Relaxed structures from a DFT study of Al on Nb's site paired with one Nb vacancy in Al3Nb (I4/mmm)

They can include metastable forms and reference structures, such as a clean host or a free molecule. Learned potentials proposed many of the starting structures, and made any amorphous part.

A periodic cell (Al82Nb25), relaxed in r2SCAN:
107
Lattice="0 -11.5036 0 -11.5036 0 0 5.7518 -5.7518 -12.8679" pbc="T T T"
Nb -5.746 -13.417 -12.855
Nb -1.92 -9.591 -12.856
Al -3.836 -15.339 -12.815
Al 0.005 -15.343 -12.831
Nb -1.92 -13.417 -12.781
Nb 1.909 -13.413 -12.847
Al -3.852 -11.485 -12.826
Al 0.003 -11.501 -12.816
Nb -1.924 -5.743 -12.847
Al -5.787 -11.466 -10.766
Al -3.871 -9.551 -10.766
Al 1.945 -15.36 -10.716
Al -5.781 -15.334 -10.736
Al -3.878 -13.38 -10.735
Al 3.848 -13.42 -10.701
Al -1.955 -11.458 -10.736
Al 1.94 -11.504 -10.725
Al -0.002 -9.555 -10.738
Al 3.839 -9.576 -10.72
Al -5.761 -7.673 -10.719
Al -1.918 -7.682 -10.701
Al 1.933 -7.68 -10.726
Al -3.833 -5.773 -10.723
Al 0.022 -5.779 -10.717
Al 3.847 -5.766 -10.725
Al -1.887 -15.363 -10.646
Al 0.026 -13.45 -10.646
Nb -7.612 -15.33 -8.581
Al -3.904 -15.284 -8.581
Al 1.942 -13.431 -8.581
Nb -2.077 -13.253 -8.581
Al -5.585 -13.216 -8.581
Nb -7.652 -11.503 -8.581
Al -0.05 -11.427 -8.581
Al -2.122 -9.755 -8.581
Al -5.618 -9.72 -8.581
Al 1.945 -9.59 -8.581
Nb -7.636 -7.701 -8.581
Nb -3.835 -7.687 -8.581
Nb -0.007 -7.726 -8.581
Al -5.745 -5.777 -8.581
Al -1.908 -5.777 -8.581
Al 1.963 -5.796 -8.581
Nb 0.085 -3.92 -8.581
Al 0.026 -13.45 -6.516
Al -7.656 -13.42 -6.46
Al -1.918 -7.682 -6.461
Al -1.887 -3.859 -6.516
Al -3.878 -13.38 -6.427
Al -5.787 -11.466 -6.396
Al -1.955 -11.459 -6.426
Al 1.94 -11.504 -6.437
Al -7.664 -9.576 -6.442
Al -3.871 -9.551 -6.396
Al -0.002 -9.555 -6.424
Al -5.761 -7.673 -6.442
Al 1.933 -7.68 -6.436
Al -7.657 -5.766 -6.436
Al -3.833 -5.773 -6.438
Al 0.022 -5.779 -6.445
Al 1.945 -3.857 -6.445
Al -5.781 -3.83 -6.426
Nb -1.92 -13.417 -4.38
Nb -5.746 -13.417 -4.306
Nb 1.909 -13.413 -4.314
Al -7.668 -11.5 -4.294
Al -3.852 -11.485 -4.336
Al 0.003 -11.501 -4.346
Nb -5.767 -9.57 -4.255
Nb -1.92 -9.591 -4.306
Nb 1.915 -9.585 -4.285
Al -7.668 -7.669 -4.269
Al -3.837 -7.669 -4.295
Al -0.007 -7.663 -4.291
Nb -9.576 -5.761 -4.278
Nb -5.751 -5.749 -4.286
Nb -1.924 -5.743 -4.315
Al -7.674 -3.827 -4.292
Al -3.835 -3.836 -4.347
Al 0.005 -3.839 -4.331
Al -1.92 -11.501 -2.164
Al -0.001 -5.746 -2.157
Al -9.591 -3.832 -2.158
Al -1.921 -3.83 -2.173
Al -3.836 -1.914 -2.164
Al -0.003 -1.912 -2.173
Al -9.59 -11.499 -2.147
Al -5.753 -11.498 -2.136
Al -7.673 -9.582 -2.12
Al -3.839 -9.584 -2.136
Al 0.006 -9.591 -2.147
Al -9.588 -7.666 -2.13
Al -5.755 -7.664 -2.121
Al -1.922 -7.663 -2.147
Al -7.671 -5.749 -2.13
Al -3.838 -5.747 -2.147
Al -5.746 -3.839 -2.147
Al -7.674 -1.911 -2.147
Nb 0.001 -11.5 -0.008
Al -1.922 -9.578 -0.002
Al -1.916 -5.748 0
Nb -3.836 -3.834 -0.009
Nb -0.015 -3.819 -0.039
Al -9.589 -1.917 0.001
Al -5.758 -1.912 -0.003
Al -1.916 -1.917 -0.025
Nb -3.825 -0.009 -0.016

A periodic cell (Al82Nb25), relaxed in r2SCAN:
107
Lattice="0 -11.5036 0 -11.5036 0 0 5.7518 -5.7518 -12.8679" pbc="T T T"
Nb -5.743 -9.579 -12.851
Nb 1.917 -9.579 -12.855
Nb -5.744 -13.412 -12.848
Nb -1.912 -13.402 -12.808
Nb 1.916 -13.406 -12.842
Al -3.84 -11.495 -12.847
Al 0.008 -11.493 -12.848
Nb -1.917 -9.579 -12.834
Al -3.843 -5.739 -10.752
Al -5.772 -15.351 -10.725
Al -1.913 -15.355 -10.711
Al 1.939 -15.333 -10.711
Al -3.84 -13.48 -10.715
Al -0.002 -13.456 -10.705
Al 3.843 -13.423 -10.695
Al -5.761 -11.487 -10.719
Al -1.931 -11.471 -10.697
Al 1.945 -11.475 -10.693
Al 3.843 -9.567 -10.7
Al -3.852 -9.507 -10.736
Al 0.02 -9.502 -10.748
Al 1.945 -7.66 -10.722
Al -5.771 -7.643 -10.73
Al -1.918 -7.625 -10.729
Al 0.017 -5.736 -10.732
Al 3.828 -5.74 -10.736
Al -1.929 -9.528 -8.656
Al -5.745 -13.451 -8.556
Nb -7.611 -11.501 -8.58
Al -3.817 -11.544 -8.605
Al -0.123 -11.522 -8.591
Al -5.718 -9.561 -8.574
Nb 3.834 -7.664 -8.586
Nb -3.858 -7.607 -8.599
Nb 0.019 -7.6 -8.595
Al -5.779 -5.758 -8.586
Al -1.915 -5.734 -8.572
Al 1.945 -5.741 -8.557
Nb -3.859 -3.886 -8.584
Nb -7.669 -3.844 -8.574
Nb 0.024 -3.836 -8.568
Al -1.958 -13.485 -8.526
Al 1.937 -13.395 -8.54
Al 1.88 -9.626 -8.521
Nb -0.162 -9.697 -6.583
Al -1.98 -11.645 -6.458
Al -7.644 -9.579 -6.471
Al -3.729 -9.547 -6.46
Al -1.909 -7.581 -6.481
Al -3.86 -13.519 -6.419
Al 0.025 -13.455 -6.392
Al -7.665 -13.42 -6.434
Al -5.739 -11.506 -6.425
Al 1.94 -11.496 -6.427
Al -5.733 -7.664 -6.43
Al 1.887 -7.703 -6.427
Al -7.682 -5.788 -6.417
Al -3.848 -5.75 -6.404
Al 0.026 -5.731 -6.394
Al -5.784 -3.872 -6.425
Al -1.914 -3.865 -6.436
Al 1.944 -3.842 -6.413
Al -0.112 -11.436 -4.417
Al -0.128 -7.805 -4.4
Nb -5.742 -13.417 -4.301
Al -7.671 -11.507 -4.314
Al -3.733 -11.443 -4.308
Nb -5.703 -9.59 -4.313
Nb 1.91 -9.597 -4.305
Al -7.667 -7.681 -4.299
Al -3.721 -7.739 -4.297
Nb -9.59 -5.774 -4.264
Nb -5.752 -5.773 -4.267
Nb -1.919 -5.734 -4.261
Al -3.853 -3.854 -4.27
Al -7.67 -3.842 -4.275
Al 0.017 -3.848 -4.264
Nb -1.945 -1.964 -4.291
Nb -9.587 -1.923 -4.278
Al -9.601 -11.51 -2.173
Al -5.741 -11.503 -2.166
Al -1.907 -11.535 -2.153
Al -9.602 -7.662 -2.159
Al 0.013 -5.754 -2.151
Al -3.845 -1.916 -2.152
Al 0.007 -1.917 -2.163
Al -7.664 -9.592 -2.149
Al -3.839 -9.582 -2.141
Al 0.014 -9.584 -2.148
Al -5.744 -7.66 -2.15
Al -1.901 -7.637 -2.138
Al -7.669 -5.762 -2.132
Al -3.842 -5.752 -2.143
Al -9.583 -3.837 -2.136
Al -5.755 -3.838 -2.137
Al -1.917 -3.838 -2.123
Al -7.665 -1.906 -2.148
Al -1.914 -9.568 -0.066
Nb -7.661 -11.489 -0.014
Nb -3.819 -11.485 -0.028
Nb -0.013 -11.491 -0.029
Al -9.585 -9.585 -0.031
Al -5.747 -9.579 -0.021
Al -1.911 -5.739 -0.003
Al -9.589 -1.896 -0.02
Al -5.742 -1.901 -0.007
Al -1.914 -1.917 -0.018

A periodic cell (Al82Nb25), relaxed in r2SCAN:
107
Lattice="0 -11.5036 0 -11.5036 0 0 5.7518 -5.7518 -12.8679" pbc="T T T"
Al -3.833 -15.34 -12.851
Nb -1.912 -13.415 -12.864
Al 0.013 -11.491 -12.867
Al 3.835 -11.501 -12.866
Al 0.013 -7.674 -12.863
Al 3.836 -7.664 -12.861
Nb -5.738 -5.759 -12.851
Nb -5.729 -13.403 -12.826
Al -3.824 -11.494 -12.828
Nb -5.741 -9.582 -12.822
Nb -1.917 -9.579 -12.837
Al -3.823 -7.658 -12.819
Al -5.76 -15.347 -10.694
Al -1.903 -15.347 -10.695
Al 1.913 -15.338 -10.737
Al -3.834 -13.441 -10.707
Al -0.001 -13.432 -10.718
Al 3.831 -13.436 -10.717
Al -5.8 -11.482 -10.694
Al -1.873 -11.47 -10.69
Al 1.916 -11.512 -10.737
Al 0.026 -9.579 -10.706
Al 3.803 -9.579 -10.705
Al -3.828 -9.528 -10.712
Al -5.8 -7.661 -10.713
Al -1.87 -7.668 -10.713
Al 1.915 -7.654 -10.746
Al -3.832 -5.744 -10.73
Al 0.006 -5.736 -10.724
Al 3.825 -5.732 -10.725
Al -5.765 -13.428 -8.559
Al -1.921 -13.406 -8.555
Al 1.907 -13.446 -8.592
Nb 0.029 -11.513 -8.592
Nb 3.782 -11.53 -8.589
Al -3.861 -11.364 -8.583
Al 1.909 -9.584 -8.586
Nb 0.039 -7.647 -8.589
Nb 3.771 -7.629 -8.591
Al -1.994 -5.866 -8.571
Al -5.694 -5.845 -8.583
Al 1.906 -5.73 -8.591
Nb -3.831 -3.86 -8.563
Nb 3.83 -3.851 -8.584
Nb -0.016 -3.849 -8.587
Al -5.781 -9.491 -8.523
Al -1.947 -9.484 -8.492
Al -5.81 -11.575 -6.457
Al -7.695 -9.588 -6.482
Nb -3.97 -9.608 -6.508
Al 0.048 -9.588 -6.457
Al -5.763 -3.857 -6.453
Al -7.693 -13.461 -6.437
Al -3.821 -13.458 -6.411
Al -0.012 -13.429 -6.442
Al -1.889 -11.466 -6.434
Al 1.917 -11.531 -6.432
Al -1.906 -7.716 -6.414
Al -5.799 -7.622 -6.446
Al 1.916 -7.644 -6.421
Al -3.828 -5.761 -6.406
Al -0.016 -5.762 -6.441
Al -7.685 -5.734 -6.437
Al -1.901 -3.856 -6.441
Al 1.894 -3.846 -6.431
Al -3.832 -11.493 -4.433
Al -3.832 -7.698 -4.443
Al -7.673 -11.548 -4.321
Al 0.01 -11.52 -4.309
Nb -9.556 -9.589 -4.282
Al -5.738 -9.591 -4.332
Nb -1.848 -9.598 -4.261
Al 0.007 -7.663 -4.304
Al -7.67 -7.633 -4.316
Nb -1.908 -5.752 -4.281
Nb -5.761 -5.721 -4.27
Nb 1.905 -5.741 -4.267
Al -7.681 -3.842 -4.277
Al -3.816 -3.845 -4.284
Al -0.009 -3.842 -4.285
Nb -5.76 -1.961 -4.285
Nb -1.905 -1.931 -4.29
Nb 1.905 -1.938 -4.276
Al -9.587 -11.518 -2.151
Al -5.715 -11.543 -2.17
Al -1.912 -11.519 -2.162
Al -1.907 -7.659 -2.159
Al -5.718 -7.629 -2.163
Al -3.816 -5.748 -2.152
Al -3.816 -1.925 -2.16
Al -7.696 -9.582 -2.143
Al -3.771 -9.584 -2.147
Al 0.012 -9.588 -2.14
Al -9.588 -7.653 -2.141
Al 0.009 -5.752 -2.127
Al -7.677 -5.745 -2.14
Al -9.591 -3.835 -2.132
Al -5.742 -3.834 -2.135
Al -1.913 -3.835 -2.135
Al -7.674 -1.925 -2.147
Al 0.008 -1.92 -2.133
Nb -7.654 -11.498 -0.021
Nb -3.834 -11.493 -0.034
Al -5.747 -9.581 -0.022
Al -1.896 -9.582 -0.011
Nb -3.831 -7.675 -0.023
Nb -3.826 -3.832 -0.005

A periodic cell (Al82Nb25), relaxed in r2SCAN:
107
Lattice="0 -11.5036 0 -11.5036 0 0 5.7518 -5.7518 -12.8679" pbc="T T T"
Al -0.007 -15.347 -12.85
Nb 1.915 -13.423 -12.854
Nb -5.731 -9.59 -12.858
Al 3.836 -7.69 -12.864
Nb -1.918 -13.419 -12.834
Al 0.002 -11.51 -12.843
Al 3.839 -11.499 -12.842
Nb -1.912 -9.585 -12.844
Nb 1.909 -9.606 -12.829
Al -3.836 -9.502 -10.768
Al -3.836 -5.756 -10.752
Al -5.761 -15.355 -10.72
Al -1.918 -15.364 -10.708
Al 1.933 -15.331 -10.704
Al -3.82 -13.481 -10.721
Al -0.02 -13.455 -10.68
Al 3.854 -13.433 -10.69
Al -5.761 -11.494 -10.741
Al -1.913 -11.508 -10.744
Al 1.949 -11.508 -10.688
Al 3.848 -9.577 -10.695
Al 0.006 -9.534 -10.709
Al -5.763 -7.651 -10.726
Al 1.942 -7.66 -10.711
Al -1.904 -7.617 -10.741
Al 0.022 -5.742 -10.736
Al 3.835 -5.747 -10.727
Al -3.815 -11.443 -8.739
Al -1.898 -9.474 -8.694
Nb -7.662 -15.338 -8.583
Nb -7.6 -11.505 -8.586
Nb -7.658 -7.671 -8.584
Nb -3.827 -7.635 -8.601
Nb 0.053 -7.598 -8.61
Al -5.766 -5.764 -8.565
Al -1.908 -5.759 -8.566
Al 1.943 -5.738 -8.571
Nb -3.846 -3.892 -8.59
Nb -0.004 -3.838 -8.577
Al -5.718 -13.447 -8.536
Al -2.006 -13.422 -8.488
Al 1.892 -13.364 -8.548
Al -0.255 -11.484 -8.451
Al -5.711 -9.565 -8.549
Al 1.898 -9.634 -8.547
Al -7.624 -13.402 -6.453
Al 1.951 -11.503 -6.469
Nb -2.579 -10.787 -6.482
Al -7.621 -9.6 -6.458
Al -0.025 -9.57 -6.477
Al -2.013 -7.782 -6.463
Al -3.768 -13.396 -6.397
Al -0.109 -13.393 -6.433
Al -5.603 -11.428 -6.423
Al -5.673 -7.743 -6.434
Al 1.938 -7.674 -6.446
Al -7.645 -5.767 -6.433
Al -3.837 -5.781 -6.423
Al -0.005 -5.781 -6.423
Al -1.93 -3.874 -6.437
Al -5.735 -3.832 -6.435
Al 1.911 -3.813 -6.446
Al -0.146 -11.446 -4.499
Nb 1.893 -13.4 -4.327
Al -7.65 -11.522 -4.332
Nb -9.566 -9.6 -4.314
Nb -5.731 -9.611 -4.279
Al -7.653 -7.681 -4.316
Al 0.036 -7.666 -4.338
Al -3.878 -7.644 -4.289
Nb -9.567 -5.75 -4.285
Nb -1.92 -5.777 -4.271
Nb -5.769 -5.748 -4.272
Al -3.847 -3.852 -4.298
Al -7.68 -3.821 -4.315
Al 0.007 -3.843 -4.31
Nb -5.767 -1.953 -4.269
Nb -1.935 -1.98 -4.269
Al -3.832 -11.556 -4.228
Al -2.011 -9.506 -4.194
Al -9.595 -11.513 -2.194
Al -5.759 -11.53 -2.152
Al -7.66 -9.608 -2.151
Al 0.029 -9.606 -2.178
Al -9.573 -7.67 -2.167
Al 0.021 -5.753 -2.16
Al -9.586 -3.831 -2.16
Al -7.674 -1.915 -2.162
Al 0.002 -1.917 -2.186
Al -1.914 -11.562 -2.135
Al -3.89 -9.588 -2.106
Al -5.77 -7.663 -2.145
Al -1.924 -7.625 -2.115
Al -7.67 -5.75 -2.149
Al -3.853 -5.743 -2.137
Al -5.767 -3.843 -2.14
Al -1.913 -3.847 -2.13
Al -3.846 -1.951 -2.139
Nb -7.668 -11.502 -0.019
Nb -3.82 -11.501 -0.021
Nb -0.014 -11.498 -0.047
Al -9.576 -9.601 -0.022
Al -1.915 -9.581 -0.007
Nb -11.493 -7.678 -0.013
Al -9.583 -5.755 -0.012
Al -9.586 -1.9 -0.041
Al -5.744 -1.911 -0.006

A periodic cell (Al82Nb25), relaxed in r2SCAN:
107
Lattice="0 -11.5036 0 -11.5036 0 0 5.7518 -5.7518 -12.8679" pbc="T T T"
Al 0.014 -15.35 -12.861
Nb 1.911 -13.418 -12.855
Al -3.832 -15.341 -12.83
Nb -5.739 -13.421 -12.83
Nb -1.914 -13.418 -12.773
Al -3.848 -11.489 -12.822
Al 0.01 -11.502 -12.831
Nb -1.921 -9.598 -12.825
Nb -1.923 -5.741 -12.844
Al -5.795 -15.356 -10.734
Al -1.87 -15.38 -10.678
Al 1.945 -15.368 -10.732
Al 0.043 -13.463 -10.673
Al -3.866 -13.417 -10.708
Al 3.832 -13.431 -10.705
Al -5.796 -11.476 -10.733
Al -1.912 -11.459 -10.701
Al 1.941 -11.507 -10.727
Al 3.83 -9.577 -10.72
Al -3.862 -9.542 -10.734
Al 0.018 -9.546 -10.729
Al -5.765 -7.665 -10.718
Al -1.904 -7.659 -10.706
Al 1.938 -7.671 -10.731
Al -3.84 -5.774 -10.726
Al 0.038 -5.776 -10.728
Al 3.837 -5.769 -10.732
Al 1.932 -13.452 -8.569
Nb -2.008 -13.329 -8.633
Al 0.012 -11.474 -8.574
Nb 3.828 -11.526 -8.582
Al -3.917 -11.413 -8.598
Al -5.776 -9.57 -8.555
Al -1.906 -9.571 -8.564
Al 1.94 -9.578 -8.567
Nb -7.664 -7.673 -8.577
Nb -3.817 -7.661 -8.579
Nb 0.029 -7.674 -8.578
Al -5.764 -5.766 -8.562
Al -1.879 -5.763 -8.565
Al 1.96 -5.785 -8.567
Nb 0.095 -3.926 -8.584
Nb -7.655 -3.849 -8.584
Al -3.868 -3.849 -8.579
Al -5.726 -13.415 -8.522
Al 0.009 -13.461 -6.493
Al -2.008 -11.53 -6.467
Al -1.941 -3.801 -6.497
Al -7.657 -13.429 -6.441
Al -5.729 -11.553 -6.419
Al 1.938 -11.512 -6.436
Al -7.651 -9.603 -6.435
Al -0.01 -9.569 -6.432
Al -3.868 -9.545 -6.425
Al -5.765 -7.662 -6.43
Al -1.909 -7.658 -6.445
Al 1.936 -7.671 -6.425
Al -3.84 -5.764 -6.436
Al 0.011 -5.752 -6.432
Al -7.645 -5.742 -6.426
Al 1.939 -3.855 -6.431
Al -5.733 -3.777 -6.415
Nb -1.889 -13.414 -4.373
Al -3.856 -11.544 -4.384
Al 0.003 -11.505 -4.354
Al -3.837 -3.78 -4.403
Nb 1.913 -13.417 -4.308
Al -7.672 -11.502 -4.287
Nb -5.758 -9.582 -4.275
Nb -1.928 -9.605 -4.331
Nb 1.914 -9.586 -4.286
Al -7.662 -7.671 -4.271
Al -3.834 -7.668 -4.287
Al -0.013 -7.664 -4.295
Nb -9.579 -5.763 -4.263
Nb -5.747 -5.746 -4.284
Nb -1.93 -5.732 -4.312
Al -7.678 -3.836 -4.284
Al 0.007 -3.838 -4.322
Nb -5.786 -1.921 -4.288
Al -5.746 -11.509 -2.157
Al -1.918 -11.513 -2.178
Al -3.837 -9.601 -2.158
Al 0.002 -9.593 -2.151
Al -1.927 -7.667 -2.151
Al -3.837 -5.736 -2.156
Al -5.743 -3.832 -2.155
Al -1.922 -3.826 -2.176
Al -7.672 -1.917 -2.15
Al -3.834 -1.919 -2.191
Al -0.002 -1.914 -2.179
Al -9.591 -11.5 -2.15
Al -7.669 -9.586 -2.129
Al -9.587 -7.669 -2.126
Al -5.749 -7.666 -2.129
Al -7.668 -5.752 -2.125
Al -0.001 -5.747 -2.148
Al -9.592 -3.838 -2.146
Nb 0.002 -11.503 -0.005
Al -1.922 -9.584 -0.013
Al -1.917 -5.754 -0.013
Nb -3.833 -3.836 -0.002
Nb -0.009 -3.826 -0.011
Al -9.585 -1.918 -0.028
Al -5.754 -1.913 -0.017
Al -1.915 -1.921 -0.041
Nb -3.821 -0.013 -0.027

A periodic cell (Al82Nb25), relaxed in r2SCAN:
107
Lattice="0 -11.5036 0 -11.5036 0 0 5.7518 -5.7518 -12.8679" pbc="T T T"
Al -3.842 -11.502 -12.864
Nb -1.915 -13.405 -12.824
Al 3.841 -11.488 -12.843
Nb -5.736 -9.59 -12.834
Nb -1.92 -9.581 -12.842
Nb 1.905 -9.587 -12.848
Al 3.836 -7.687 -12.845
Al -1.95 -11.493 -10.751
Al -5.782 -15.353 -10.719
Al -1.917 -15.37 -10.724
Al 1.937 -15.335 -10.714
Al -3.859 -13.48 -10.723
Al -0.006 -13.468 -10.735
Al 3.829 -13.42 -10.694
Al -5.762 -11.498 -10.696
Al 1.925 -11.48 -10.689
Al 3.818 -9.576 -10.677
Al -3.829 -9.511 -10.714
Al -0.005 -9.508 -10.734
Al -5.778 -7.66 -10.71
Al 1.921 -7.666 -10.701
Al -1.918 -7.608 -10.731
Al 3.821 -5.754 -10.723
Al -3.856 -5.744 -10.745
Al 0.018 -5.741 -10.745
Al -0.215 -11.549 -8.688
Nb 0.019 -15.34 -8.591
Nb 3.825 -15.337 -8.584
Al -1.945 -13.521 -8.604
Al -5.73 -13.4 -8.574
Nb 3.835 -11.496 -8.584
Al -5.722 -9.595 -8.555
Al -1.905 -9.455 -8.641
Nb 3.806 -7.688 -8.573
Nb -3.872 -7.593 -8.607
Nb -0.002 -7.583 -8.615
Al -5.797 -5.759 -8.566
Al 1.931 -5.75 -8.556
Al -1.915 -5.737 -8.561
Nb -3.865 -3.879 -8.592
Al 1.911 -13.391 -8.535
Al -3.607 -11.487 -8.521
Al 1.748 -9.657 -8.422
Al -7.68 -13.408 -6.456
Al -3.777 -13.434 -6.451
Al -5.737 -11.498 -6.479
Al -7.664 -9.586 -6.454
Al -3.667 -9.611 -6.473
Al -1.839 -7.671 -6.47
Al -0.1 -13.276 -6.427
Al 1.889 -11.453 -6.384
Nb -0.686 -10.255 -6.41
Al 1.798 -7.788 -6.433
Al -5.731 -7.679 -6.446
Al -7.712 -5.785 -6.429
Al -3.823 -5.751 -6.418
Al 0.019 -5.734 -6.423
Al -5.763 -3.838 -6.45
Al -1.887 -3.826 -6.442
Al 1.9 -3.796 -6.434
Al -3.801 -11.526 -4.378
Al -0.031 -7.775 -4.418
Nb -5.735 -13.421 -4.325
Al -7.654 -11.517 -4.329
Nb -5.707 -9.594 -4.318
Al -7.663 -7.675 -4.321
Al -3.823 -7.625 -4.337
Nb -9.588 -5.766 -4.279
Nb -5.758 -5.744 -4.283
Nb -1.899 -5.72 -4.269
Al -7.668 -3.839 -4.311
Al -3.832 -3.832 -4.303
Al 0.025 -3.825 -4.306
Nb -9.55 -1.947 -4.261
Nb -1.898 -1.922 -4.297
Al 0.051 -11.522 -4.194
Nb -9.531 -9.608 -4.25
Al -1.955 -9.628 -4.177
Al -5.739 -11.512 -2.173
Al -9.576 -7.663 -2.167
Al -5.748 -7.652 -2.164
Al -7.67 -5.754 -2.15
Al -3.837 -5.737 -2.155
Al 0.021 -5.748 -2.161
Al -7.657 -1.922 -2.154
Al -3.837 -1.926 -2.165
Al -1.917 -11.561 -2.117
Al -9.553 -11.52 -2.145
Al -7.656 -9.59 -2.148
Al -3.862 -9.591 -2.141
Al 0.063 -9.575 -2.118
Al -1.893 -7.622 -2.147
Al -9.574 -3.841 -2.146
Al -5.752 -3.836 -2.15
Al -1.902 -3.832 -2.129
Al 0.026 -1.936 -2.14
Nb -7.655 -11.492 -0.017
Nb -3.815 -11.493 -0.041
Nb -0.014 -11.499 -0.025
Al -9.581 -9.59 -0.003
Al -5.752 -9.587 -0.013
Al -1.915 -9.575 -0.008
Nb -3.834 -7.662 -0.007
Nb 0.001 -7.67 0
Al -5.748 -5.745 -0.001
Al -9.584 -1.901 -0.007
Al -5.745 -1.902 -0.014

A periodic cell (Al82Nb25), relaxed in r2SCAN:
107
Lattice="0 -11.5036 0 -11.5036 0 0 5.7518 -5.7518 -12.8679" pbc="T T T"
Nb -5.744 -13.417 -12.852
Nb 1.91 -13.417 -12.852
Al -3.836 -11.503 -12.85
Al 0.003 -11.503 -12.85
Nb -1.917 -13.414 -12.832
Al 3.835 -11.5 -12.846
Nb -5.739 -9.588 -12.837
Nb -1.917 -9.59 -12.819
Nb 1.905 -9.588 -12.837
Al -5.772 -15.352 -10.729
Al -1.917 -15.38 -10.712
Al 1.939 -15.352 -10.729
Al -3.835 -13.492 -10.723
Al 0.002 -13.492 -10.723
Al 3.835 -13.431 -10.704
Al -5.766 -11.505 -10.703
Al -1.917 -11.515 -10.714
Al 1.932 -11.505 -10.702
Al 3.835 -9.574 -10.694
Al -3.828 -9.525 -10.707
Al -0.006 -9.525 -10.707
Al -5.766 -7.657 -10.72
Al 1.932 -7.657 -10.72
Al -1.917 -7.617 -10.705
Al 3.835 -5.755 -10.739
Al -3.848 -5.748 -10.75
Al 0.014 -5.748 -10.75
Al -5.745 -13.414 -8.57
Al 1.912 -13.414 -8.57
Al -3.633 -11.577 -8.574
Al -0.2 -11.578 -8.575
Nb 3.835 -11.5 -8.578
Al -5.717 -9.598 -8.566
Al 1.884 -9.598 -8.566
Al -1.917 -9.504 -8.579
Nb 3.835 -7.668 -8.578
Nb -3.843 -7.616 -8.585
Nb 0.01 -7.616 -8.585
Al -5.782 -5.759 -8.573
Al 1.949 -5.759 -8.573
Nb -3.91 -3.877 -8.641
Nb 0.077 -3.877 -8.641
Nb 3.835 -3.842 -8.581
Al -1.917 -13.626 -8.5
Al -1.917 -5.676 -8.499
Al -7.668 -13.438 -6.458
Al -5.735 -11.535 -6.458
Al 1.902 -11.535 -6.458
Al -7.669 -9.571 -6.462
Al -3.825 -9.526 -6.455
Al -0.008 -9.527 -6.455
Al -3.71 -13.642 -6.427
Al -0.123 -13.642 -6.427
Al -1.917 -11.538 -6.432
Al -5.73 -7.618 -6.439
Al -1.917 -7.606 -6.442
Al 1.897 -7.618 -6.439
Al -7.669 -5.75 -6.422
Al -3.735 -5.628 -6.412
Al -0.098 -5.628 -6.412
Al -5.757 -3.852 -6.443
Al 1.924 -3.852 -6.443
Nb -5.737 -13.428 -4.312
Nb -1.917 -13.371 -4.28
Nb 1.904 -13.428 -4.312
Al -7.669 -11.509 -4.333
Al -3.841 -11.503 -4.327
Al 0.008 -11.504 -4.326
Nb -5.744 -9.587 -4.317
Nb -1.917 -9.59 -4.349
Nb 1.91 -9.587 -4.317
Al -7.669 -7.668 -4.308
Al -3.838 -7.657 -4.305
Al 0.004 -7.657 -4.305
Nb -9.581 -5.743 -4.264
Nb -5.756 -5.743 -4.264
Al -7.669 -3.827 -4.291
Al -3.781 -3.845 -4.293
Al -0.053 -3.845 -4.294
Nb -1.917 -5.785 -4.222
Al -9.59 -11.506 -2.162
Al -5.747 -11.506 -2.162
Al -1.917 -11.505 -2.161
Al -7.669 -9.59 -2.164
Al -3.835 -9.588 -2.159
Al 0.002 -9.588 -2.159
Al -7.669 -1.918 -2.157
Al -3.831 -1.91 -2.151
Al -0.003 -1.91 -2.151
Al -9.586 -7.662 -2.147
Al -5.751 -7.662 -2.146
Al -1.917 -7.662 -2.142
Al -3.832 -5.753 -2.138
Al -0.002 -5.753 -2.138
Al -7.669 -5.746 -2.139
Al -9.593 -3.837 -2.143
Al -5.744 -3.837 -2.143
Al -1.917 -3.837 -2.138
Nb -7.669 -11.505 -0.033
Nb -3.825 -11.503 -0.029
Nb -0.009 -11.503 -0.029
Al -9.586 -9.595 -0.015
Al -5.751 -9.595 -0.015
Al -1.917 -9.579 -0.011
Al -9.587 -1.908 -0.006
Al -5.75 -1.908 -0.006
Al -1.917 -1.926 -0.007
